Relaxed surfaces of La5In5Ta2Sr4O24 (P-1)

Miller indices refer to the conventional cell with roughly a = 5.7 Å, b = 10.3 Å, c = 10.2 Å, alpha = 71.8°, beta = 89.8°, gamma = 90.1°. A slab's termination, or an adsorbate's site, needn't be the most stable one. Unless it was free, the lattice is the bulk crystal's, which may come from another functional.

A (-131) slab (20 In, 20 La, 96 O, 16 Sr and 8 Ta atoms), relaxed in r2SCAN:
160
Lattice="11.6928 0 0 -0.4081 16.5578 0 0 0 27.0174" pbc="T T F"
O 10.256 0.322 8.086
O 0.852 3.608 8.144
O 6.342 12.382 8.077
O 4.513 16.296 8.129
O 6.724 4.093 8.216
O 4.768 8.009 8.21
O 0.56 11.754 8.217
O 10.32 8.25 8.251
O 2.93 5.841 8.551
O 2.624 14.066 8.551
La 8.363 12.118 8.809
Sr -0.08 14.01 8.795
La 5.139 14.203 8.917
Sr 5.704 1.9 8.999
Sr -0.031 5.74 9.033
La 5.489 5.936 8.954
Sr 5.442 10.139 9.012
La 0.15 1.788 9.114
O 9.135 5.949 9.127
O 9.056 14.408 9.085
In 2.695 16.201 9.059
In 2.654 3.89 9.189
In 2.928 7.848 9.167
O 8.023 9.647 9.153
In 2.4 12.087 9.2
In 8.463 3.898 9.264
La 0.027 9.86 9.329
Ta 8.556 16.321 9.305
O 8.203 1.619 9.402
O 2.921 1.799 9.408
Ta 8.839 7.895 9.355
O 2.629 9.979 9.432
O 0.705 16.119 9.691
O 6.794 15.647 10.088
O 0.98 7.722 10.157
O 10.418 3.489 10.337
O 4.451 4.224 10.349
O 7.1 7.295 10.289
O 4.192 12.417 10.337
O 10.269 11.507 10.501
O 9.816 0.027 10.927
O 1.411 4.454 10.897
O 7.433 12.162 10.895
O 1.201 12.654 10.942
O 3.916 7.463 11.006
O 9.726 8.26 10.961
O 3.619 15.737 10.967
O 7.649 3.975 11.172
O 5.696 9.89 11.449
O 5.82 1.643 11.501
O 0.589 1.952 11.75
Sr 3.234 1.486 11.93
O 0.39 10.052 11.93
La 8.296 10.159 11.945
La -0.173 16.116 11.937
In 5.506 16.119 11.916
La 8.471 1.907 11.998
Ta 11.569 3.801 11.991
In 5.747 7.84 11.992
In 5.567 11.939 11.985
Sr 8.249 14.234 11.982
In 5.753 3.741 12.066
O 11.018 5.733 12.123
Sr 8.5 6.03 12.128
In -0.032 7.867 12.06
Sr 2.914 9.684 12.051
Ta 11.375 11.965 12.05
La 3.088 5.651 12.204
La 2.933 13.819 12.25
O 10.765 13.83 12.213
O 5.517 14.049 12.444
O 5.706 5.811 12.618
O 3.933 3.471 13.142
O 7.609 0.009 13.166
O 10.103 3.218 13.199
O 9.893 11.378 13.247
O 3.745 11.739 13.18
O 1.722 7.476 13.288
O 7.41 8.317 13.281
O 1.602 15.621 13.378
O 0.946 4.146 13.639
O 6.83 11.449 13.737
O 0.825 12.291 13.729
O 10.496 8.027 13.837
O 4.347 8.388 13.771
O 4.138 16.549 13.818
O 7.039 3.199 13.851
O 10.308 16.295 13.875
O 8.535 13.955 14.399
O 8.724 5.718 14.573
O 3.475 5.937 14.805
La 11.308 5.948 14.767
La 11.153 14.115 14.814
Sr 5.74 13.736 14.89
O 3.222 14.033 14.894
La 6.178 1.302 15.02
Sr 5.991 5.532 15.035
Ta 2.865 7.802 14.967
In 8.674 7.827 15.032
Sr 11.327 10.082 14.966
In 2.58 11.899 14.957
In 8.494 11.926 15.025
Ta 2.672 15.965 15.026
In 8.488 16.025 14.952
Sr 11.415 1.722 15.087
In 8.735 3.647 15.102
La 2.72 3.65 15.08
La 5.945 9.607 15.073
O 2.157 9.715 15.087
O 2.367 1.256 15.267
O 8.829 1.566 15.516
O 8.544 9.876 15.568
O 6.591 15.791 15.845
O 10.325 12.303 16.011
O 4.833 3.181 16.09
O 10.621 4.029 16.051
O 1.346 7.113 16.075
O 6.808 7.604 16.122
O 4.515 11.507 16.056
O 1.137 15.313 16.12
O 3.972 8.259 16.516
O 10.048 7.349 16.681
O 7.141 12.472 16.728
O 9.79 15.542 16.669
O 3.822 16.277 16.681
O 7.446 4.12 16.929
O 1.568 12.044 16.86
O 1.843 3.648 17.327
O 0.035 1.41 17.61
O 6.446 1.59 17.616
O -0.081 9.787 17.585
Ta 5.685 3.445 17.713
La 2.521 9.906 17.688
Ta 5.401 11.871 17.662
In 0.148 7.679 17.818
In -0.107 15.876 17.829
In 5.778 15.868 17.754
La 2.806 1.421 17.904
O 5.184 5.358 17.932
O 6.217 10.119 17.865
In 11.312 11.918 17.851
O 5.106 13.817 17.89
Sr 8.945 1.308 18.018
In 11.545 3.565 17.958
Sr 8.799 9.627 18.005
Sr 2.579 14.026 17.984
La 9.102 5.563 18.1
La 8.751 13.83 18.063
Sr 2.628 5.757 18.223
La 5.878 7.648 18.208
O -0.076 5.701 18.467
O 11.31 13.925 18.467
O 1.988 8.012 18.8
O 3.921 11.516 18.766
O 9.473 11.757 18.807
O 7.517 15.673 18.802
O 4.393 2.887 18.931
O 9.728 3.47 18.889
O 7.898 7.384 18.94
O 1.695 16.158 18.873

A (-131) slab (20 In, 20 La, 96 O, 16 Sr and 8 Ta atoms), relaxed in r2SCAN:
160
Lattice="11.6928 0 0 -0.4081 16.5578 0 0 0 27.8109" pbc="T T F"
O 4.512 11.55 8.154
O 3.669 8.351 8.495
O 1.591 12.289 8.498
O 7.283 12.622 8.467
O 1.846 4.097 8.553
O 9.401 16.097 8.565
O 7.58 4.085 8.674
O 9.205 7.869 8.706
Sr 8.745 10.345 8.725
O 11.296 10.105 8.838
O 0.065 1.861 9.088
La 2.622 10.379 9.177
O 6.153 1.815 9.261
La 5.676 8.157 9.256
Sr 2.593 6.29 9.36
Ta 5.706 12.148 9.41
Sr 8.951 1.675 9.463
La 2.555 2.191 9.455
In 0.005 3.931 9.541
O 5.312 5.584 9.457
In -0.145 12.115 9.539
Sr 2.551 14.174 9.504
O 5.069 14.345 9.501
In 11.155 8.195 9.59
La 8.642 14.259 9.589
In 11.201 16.356 9.591
Ta 6.024 3.835 9.69
La 8.844 5.88 9.743
In 5.539 16.357 9.732
O 11.378 6.041 9.765
O 6.43 10.367 9.834
O 11.307 14.262 9.919
O 9.575 12.046 10.218
O 1.958 0.014 10.258
O 9.843 3.724 10.58
O 1.365 8.445 10.64
O 4.292 3.293 10.656
O 4.022 11.807 10.734
O 7.37 16.101 10.717
O 7.37 7.344 11.033
O 6.586 12.775 11.242
O 1.195 3.417 11.252
O 6.872 4.118 11.333
O 4.633 8.155 11.301
O 10.387 0.359 11.355
O 0.845 11.715 11.393
O 4.406 16.506 11.415
O 10.103 8.453 11.475
O 2.902 5.89 11.76
O 2.605 14.161 11.936
La 5.473 6.12 12.332
In 2.738 7.933 12.326
La 8.481 12.012 12.297
La 5.186 14.302 12.325
O 9.041 14.445 12.266
In 2.51 16.267 12.338
In 2.915 3.872 12.42
Sr 0.034 5.745 12.417
O 9.216 5.956 12.392
Sr 5.389 10.267 12.386
In 2.671 12.085 12.443
Sr -0.098 13.949 12.419
Sr 5.652 1.987 12.527
In 8.799 3.819 12.477
Ta 8.535 7.872 12.51
Ta 8.416 16.303 12.467
La 0.235 1.713 12.601
O 8.239 1.691 12.555
La 0.123 9.803 12.597
O 7.903 9.709 12.738
O 2.862 1.785 12.882
O 2.701 9.999 12.889
O 0.656 16.09 13.353
O 0.928 7.73 13.547
O 6.835 15.731 13.533
O 10.631 3.518 13.595
O 4.58 4.29 13.69
O 7.054 7.255 13.747
O 10.45 11.61 13.683
O 4.389 12.501 13.681
O 9.811 0.084 14.128
O 1.514 4.44 14.064
O 3.988 7.404 14.121
O 3.771 15.751 14.13
O 9.63 8.176 14.216
O 7.64 3.964 14.264
O 1.325 12.521 14.277
O 7.504 12.162 14.458
O 5.868 1.695 14.922
O 5.706 9.909 14.929
O 0.665 1.985 15.073
La 8.446 1.891 15.214
La 8.334 9.982 15.21
Ta 0.033 3.822 15.301
In 11.463 7.875 15.334
Sr 2.916 9.708 15.284
O 0.329 10.004 15.256
Ta -0.256 11.949 15.344
Sr 3.179 1.427 15.425
O 11.045 5.739 15.419
Sr 8.535 5.949 15.394
In 5.653 7.822 15.39
Sr 8.258 14.303 15.392
In 5.49 16.167 15.368
In 5.83 3.761 15.485
La 3.095 5.575 15.478
In 5.651 11.985 15.473
O 10.811 13.807 15.545
La 2.974 13.95 15.486
La -0.32 16.24 15.513
O 5.555 14.091 15.875
O 5.666 5.805 16.051
O 10.159 3.241 16.336
O 3.754 11.746 16.396
O 7.315 16.537 16.418
O 3.935 3.54 16.51
O 1.696 7.576 16.478
O 9.874 11.335 16.456
O 7.373 8.277 16.559
O 1.574 15.477 16.569
O 1.198 4.35 16.778
O 0.79 12.151 17.094
O 4.138 16.445 17.077
O 7.203 3.249 17.171
O 10.418 7.971 17.231
O 4.277 8.401 17.155
O 6.61 11.681 17.553
O 10.278 16.206 17.593
O 8.546 13.99 17.892
O 2.138 1.327 17.977
O 8.883 5.653 18.046
La 11.418 5.814 18.068
Ta 2.544 7.859 18.121
In 2.621 11.895 18.079
In 9.107 3.5 18.221
In 8.652 11.896 18.22
La 11.211 13.993 18.222
In 8.564 7.763 18.27
Sr 11.31 10.019 18.348
O 3.091 13.907 18.31
Sr 5.609 14.078 18.307
In 8.305 16.137 18.272
O 3.257 6.11 18.354
La 6.013 9.503 18.356
Ta 2.454 16.104 18.4
Sr 5.976 5.404 18.45
La 5.947 1.315 18.634
La 2.892 3.537 18.554
O 2.415 9.879 18.55
O 8.503 9.833 18.723
O 8.965 1.589 18.973
Sr 11.516 1.349 19.086
O 11.056 3.825 19.104
O 0.988 7.609 19.137
O 10.452 12.155 19.246
O 4.899 3.343 19.316
O 6.722 7.597 19.258
O 0.877 15.63 19.344
O 6.569 15.963 19.313
O 4.056 0.144 19.657

A (011) slab (10 In, 10 La, 48 O, 8 Sr and 4 Ta atoms), relaxed in r2SCAN with the first 39 atoms held:
80
Lattice="5.7427 0 0 0.0501 11.9817 0 0 0 30.8317" pbc="T T F"
O 1.143 1.898 12.055
O 1.697 4.751 12.142
O 1.129 7.868 12.125
O 1.757 10.76 12.074
In 0.019 0.074 12.477
In 2.88 3.036 12.513
In 5.742 5.998 12.548
In 2.905 9.027 12.513
O 4.064 1.321 12.883
O 4.682 10.186 12.901
O 4.618 4.174 12.97
O 4.054 7.293 12.951
Sr 3.004 11.722 14.376
O 0.6 0.393 14.479
La 5.672 2.765 14.486
Sr 2.937 5.736 14.544
La 5.67 8.607 14.482
O 0.513 6.242 14.625
O 2.294 3.23 14.738
O 2.307 9.154 14.731
O 3.908 1.45 16.093
O 4.014 7.312 16.227
O 4.515 10.001 16.163
O 4.52 4.157 16.268
La 0 0 16.649
In 0.025 5.991 16.649
Ta 2.905 8.937 16.646
Ta 2.888 3.045 16.653
O 1.272 7.824 17.031
O 1.278 1.98 17.136
O 1.779 4.669 17.072
O 1.884 10.531 17.205
O 3.486 2.828 18.567
O 3.498 8.751 18.56
O 5.28 5.74 18.673
La 0.122 3.375 18.817
Sr 2.856 6.246 18.754
La 0.121 9.217 18.812
O 5.193 11.588 18.82
O 3.83 7.624 7.805
O 4.281 4.2 7.949
O 4.038 1.417 8.159
La 5.667 6.157 8.165
O 4.427 10.35 8.251
In 5.69 0.119 8.459
Ta 3 2.985 8.562
Ta 3.006 9.131 8.586
O 1.641 10.606 8.729
O 1.341 1.764 8.772
O 1.641 4.456 8.828
O 1.361 7.925 8.939
Sr 2.82 0.264 10.425
O 3.467 2.946 10.373
O 5.24 5.783 10.375
O 3.51 8.864 10.379
La 0.177 3.346 10.464
Sr 2.752 6.272 10.526
La 0.179 9.41 10.523
O 5.302 11.8 10.464
Sr 2.783 0.275 18.903
O 1.081 1.815 20.396
O 1.739 4.714 20.367
O 1.117 7.807 20.411
O 1.761 10.682 20.433
In 2.923 2.94 20.799
In 5.733 5.937 20.789
In 2.947 8.916 20.81
In 5.732 11.883 20.851
O 4.719 4.047 21.118
O 3.998 7.114 21.106
O 3.951 1.129 21.172
O 4.724 10.002 21.246
La 0.173 2.569 22.603
Sr 2.776 5.608 22.577
Sr 2.8 11.551 22.628
La 0.189 8.528 22.659
O 0.456 0.322 22.902
O 2.309 3.193 22.877
O 0.456 6.276 22.874
O 2.33 9.105 22.916

A (1-11) slab (15 In, 15 La, 72 O, 12 Sr and 6 Ta atoms), relaxed in r2SCAN with the first 50 atoms held:
120
Lattice="11.6613 0 0 -0.0107 11.7511 0 0 0 28.1238" pbc="T T F"
Sr 2.777 5.941 11.825
O 2.424 8.741 11.891
Sr 8.46 11.721 11.851
O 5.823 0.54 11.995
O 3.026 2.255 11.974
O 0.045 6.457 11.953
O 8.793 8.09 12.017
Sr 0.379 2.826 12.118
O 6.414 5.805 12.078
Sr 6.062 8.605 12.145
La 8.948 5.781 12.218
O 0.712 11.694 12.202
La 3.178 11.596 12.339
O 10.483 4.236 13.37
O 4.561 9.989 13.548
O 10.088 0.762 13.733
O 4.95 4.002 13.73
O 1.888 4.558 13.699
O 4.242 6.837 13.703
O 7.657 10.393 13.736
O 10.808 9.853 13.786
In 0.12 5.764 14.023
Ta 5.906 5.754 14.025
In 3.018 2.795 14.062
La 8.849 2.795 14.062
In 3.013 8.671 14.062
In 8.844 8.671 14.062
Ta 0.12 11.587 14.099
In 5.906 11.577 14.101
O 6.879 7.488 14.338
O 4.148 1.032 14.425
O 1.087 1.588 14.393
O 7.61 4.828 14.391
O 10.03 6.948 14.388
O 1.784 10.504 14.421
O 1.465 7.352 14.576
O 7.215 1.354 14.754
La 2.848 5.745 15.784
O 5.314 5.647 15.922
La 8.739 11.56 15.906
Sr 5.658 2.764 16.006
Sr 11.626 8.736 15.979
O 11.273 11.536 16.045
O 3.011 3.335 16.15
O 0.213 5.05 16.128
O 8.894 9.252 16.107
O 3.602 8.6 16.233
O 5.981 10.885 16.171
Sr 9.228 5.621 16.273
Sr 3.249 11.4 16.299
O 11.402 5.326 7.841
O 5.625 11.114 7.892
O 9.224 3.178 8.054
O 3.443 9.034 8.078
Sr 8.997 5.724 8.178
Sr 3.277 11.58 8.211
La 11.521 3.235 8.288
La 5.72 8.986 8.336
O 1.569 1.54 8.807
O 7.263 7.226 9.071
O 10.283 7.524 9.518
O 4.489 1.61 9.603
O 7.156 4.254 9.591
O 1.457 10.082 9.719
In 0.065 5.997 9.817
O 1.784 7.226 9.792
La 11.62 0.013 9.89
In 5.924 0.058 9.855
O 7.608 1.366 9.863
In 2.929 2.913 9.904
Ta 8.638 2.972 9.88
Ta 2.887 8.754 9.898
In 5.849 5.869 10.002
In 8.737 8.728 10.018
O 1.224 4.121 10.159
O 4.616 7.639 10.214
O 7.061 9.946 10.203
O 10.383 1.984 10.287
O 9.843 4.672 10.252
O 4.13 10.4 10.337
O 4.28 4.523 10.377
O 10.057 10.31 10.556
La 5.7 2.907 11.585
O 8.102 3.095 11.845
La 11.641 8.757 11.754
O 9.596 2.495 16.278
La 6.046 8.585 16.37
La 0.337 2.683 16.539
O 7.631 7.031 17.568
O 1.757 1.067 17.747
O 7.315 3.606 17.837
O 1.896 6.941 17.786
O 7.855 0.918 17.872
O 10.626 7.395 17.921
O 1.41 9.702 17.91
O 4.813 1.469 17.965
In 8.951 8.613 18.106
In 0.177 11.472 18.122
Ta 9.06 2.618 18.244
In 3.107 2.677 18.22
La 6.078 5.577 18.233
Ta 3.139 8.587 18.225
O 10.09 4.224 18.261
In 0.113 5.532 18.269
O 4.242 10.115 18.332
In 5.961 11.344 18.307
O 4.569 7.259 18.404
O 10.542 1.336 18.533
O 1.547 3.98 18.521
O 7.404 9.817 18.606
O 10.424 10.115 19.053
O 4.468 4.05 19.317
La 6.177 2.355 19.836
La 0.306 8.355 19.788
Sr 2.749 5.761 19.913
Sr 8.691 11.618 19.946
O 2.583 8.307 20.045
O 8.474 2.412 20.069
O 0.401 6.227 20.232
O 6.296 0.264 20.283

A (100) slab (10 In, 10 La, 48 O, 8 Sr and 4 Ta atoms), relaxed in r2SCAN with the first 32 atoms held:
80
Lattice="10.1673 0 0 3.203 9.7499 0 0 0 26.7135" pbc="T T F"
O 6.97 1.18 11.359
O 3.533 6.004 11.372
Sr 2.01 1.102 11.875
Sr 8.555 5.883 11.917
Ta 8.404 2.467 11.956
Sr 4.833 3.851 12.004
In 1.611 4.867 11.96
Ta 4.984 7.266 11.964
Sr 11.379 8.631 12.046
In 8.296 9.742 11.96
O 9.856 3.729 12.549
O 6.418 8.554 12.561
O 3.606 8.235 12.992
O 4.445 1.654 13.116
O 7.122 3.543 13.073
O 11.086 6.474 13.151
O 8.634 1.316 13.563
O 5.323 6.132 13.592
O 2.65 4.202 13.693
O 9.291 9.019 13.732
O 1.554 1.567 14.232
O 8.203 6.24 14.343
La 6.46 1.47 14.725
In 3.37 2.468 14.81
In 6.703 4.858 14.832
La 3.068 6.226 14.751
La 3.221 9.733 14.832
La 10.339 3.49 14.912
In 10.036 7.248 14.854
La 6.947 8.247 14.938
O 5.203 3.476 15.32
O 11.853 8.15 15.432
O 8.691 1.727 8.247
O 2.221 4.186 8.172
O 8.986 9.012 8.226
O 5.361 6.469 8.281
O 1.695 1.365 8.543
O 8.28 6.132 8.654
La 10.119 0.078 8.901
La 6.542 1.301 9.009
La 3.203 6.031 9.013
In 3.271 2.558 9.092
La 10.258 3.492 9.117
In 9.943 7.314 9.126
O 11.913 7.961 9.105
La 6.892 8.244 9.136
O 5.241 3.388 9.211
In 6.623 4.998 9.164
O 4.13 0.77 10.137
O 10.697 5.547 10.219
O 7.983 3.65 10.39
O 4.704 8.462 10.401
O 9.773 1.469 10.904
O 2.433 3.267 10.888
O 9.062 8.085 10.915
O 6.283 6.16 10.95
O 4.342 0.768 15.745
O 10.888 5.532 15.822
O 8.076 3.538 15.889
O 5.006 8.719 16.2
O 6.104 6.289 16.408
O 9.666 1.534 16.47
O 2.283 3.321 16.706
O 8.847 8.176 16.809
O 3.459 6.015 17.404
O 7.125 1.07 17.491
In 5.083 0.247 17.646
Ta 8.31 2.661 17.559
In 11.474 4.89 17.748
Ta 4.784 7.432 17.665
Sr 4.7 3.737 17.764
Sr 11.427 8.373 17.882
Sr 1.543 1.263 18.001
Sr 8.088 6.149 18.203
O 9.91 3.299 18.369
O 7.101 3.809 18.399
O 3.618 8.714 18.42
O 3.939 1.522 18.63
O 10.55 6.343 18.735
O 6.1 7.348 18.923
